Relaxed point defects in S4B4As3 (P-3)

Each is one defect in a periodic cell, named by the atoms that it adds and removes. Nearby atoms may have rearranged, and its site needn't be the most stable one. Unless it was free, the lattice is the bulk crystal's, which may come from another functional.

One interstitial H atom (As36B48HS48, charge +1), loosely relaxed in r2SCAN+rVV10:
133
Lattice="9.1817 5.3011 0 0 10.6021 0 0 0 23.7806" pbc="T T T"
S 1.533 0.885 1.713
S 0.003 3.534 1.709
S 3.063 3.534 1.72
S 6.123 3.534 1.709
S 1.532 6.187 1.716
S 4.594 6.187 1.716
S 7.654 6.185 1.717
S 0.003 8.836 1.724
S 3.063 8.836 1.709
S 6.123 8.835 1.723
S 4.594 11.486 1.714
S 7.654 11.485 1.717
B 3.06 1.77 2.539
B 1.526 4.421 2.547
B 4.595 4.42 2.547
B 7.646 4.419 2.549
B 3.061 7.071 2.545
B 9.18 7.073 2.545
B 1.533 9.72 2.537
B 4.589 9.719 2.538
B 7.657 9.719 2.549
B 6.123 12.374 2.545
B 6.122 7.066 2.553
B 9.181 12.367 2.552
B 3.06 1.845 4.245
B 1.529 4.434 4.245
B 4.592 4.433 4.246
B 7.636 4.41 4.247
B 3.061 7.07 4.242
B 9.18 7.073 4.242
B 1.463 9.68 4.245
B 4.659 9.679 4.246
B 7.667 9.71 4.248
B 6.123 12.374 4.242
B 6.135 7.062 4.252
B 9.168 12.363 4.251
S 3.057 10.607 4.926
S 1.522 2.663 5.092
S 4.593 2.661 5.092
S 3.058 5.311 5.075
S 6.117 5.303 5.095
S 9.168 5.305 5.079
S 1.523 7.944 5.095
S 4.594 7.944 5.095
S 7.656 7.949 5.093
S 6.131 10.606 5.079
S 9.179 10.604 5.094
S 7.642 13.251 5.093
H 3.069 10.643 6.316
As 3.05 5.242 8.796
As 6.09 7.008 8.825
As 3.032 8.794 8.84
As 9.134 8.776 8.803
As 3.046 12.262 8.806
As 9.145 12.318 8.821
As 6.101 14.079 8.821
As 6.114 10.543 8.863
As 9.159 15.846 8.87
As 2.019 3.462 10.141
As 5.076 5.24 10.196
As 2.018 7.005 10.179
As 8.123 7.028 10.215
As 5.077 8.775 10.215
As 2.027 10.546 10.244
As 8.167 10.544 10.218
As 5.065 12.324 10.201
As 8.129 14.072 10.224
As 1.046 5.349 13.545
As 1.05 1.824 13.555
As 4.108 3.583 13.564
As 7.158 5.356 13.554
As 4.107 7.128 13.565
As 1.052 8.879 13.551
As 7.167 8.885 13.562
As 4.102 10.653 13.569
As 7.163 12.423 13.554
As 0.028 0.051 14.927
As 0.029 3.591 14.945
As 3.082 5.359 14.935
As 0.027 7.118 14.933
As 6.148 10.658 14.943
As 3.085 1.823 14.954
As 6.152 3.588 14.95
As 6.15 7.124 14.954
As 3.082 8.89 14.956
S 1.533 2.65 18.71
S 0.003 5.301 18.71
S 3.064 5.3 18.723
S 6.124 5.301 18.71
S 1.533 7.951 18.71
S 4.594 7.951 18.71
S 7.655 7.952 18.71
S 0.003 10.601 18.722
S 3.064 10.602 18.71
S 6.124 10.601 18.723
S 4.594 13.252 18.71
S 7.654 13.252 18.71
B 1.532 0.885 19.545
B 0.001 3.535 19.542
B 3.061 3.532 19.546
B 6.122 3.535 19.542
B 1.529 6.186 19.546
B 4.593 6.186 19.546
B 7.651 6.186 19.545
B 0.001 8.833 19.545
B 3.061 8.836 19.542
B 6.122 8.833 19.546
B 4.59 11.487 19.545
B 7.654 11.487 19.546
B 1.533 0.885 21.245
B 0.001 3.534 21.242
B 3.062 3.532 21.245
B 6.122 3.534 21.242
B 1.53 6.186 21.245
B 4.594 6.186 21.245
B 7.651 6.186 21.245
B 0.001 8.833 21.244
B 3.062 8.835 21.242
B 6.122 8.833 21.245
B 4.59 11.487 21.245
B 7.654 11.487 21.245
S 3.059 1.768 22.081
S 1.529 4.419 22.076
S 4.589 4.419 22.076
S 7.65 4.419 22.076
S 3.059 7.07 22.076
S 6.12 7.069 22.081
S 9.181 7.069 22.076
S 1.529 9.72 22.075
S 4.589 9.72 22.075
S 7.65 9.72 22.076
S 6.12 12.371 22.076
S 9.181 12.37 22.081
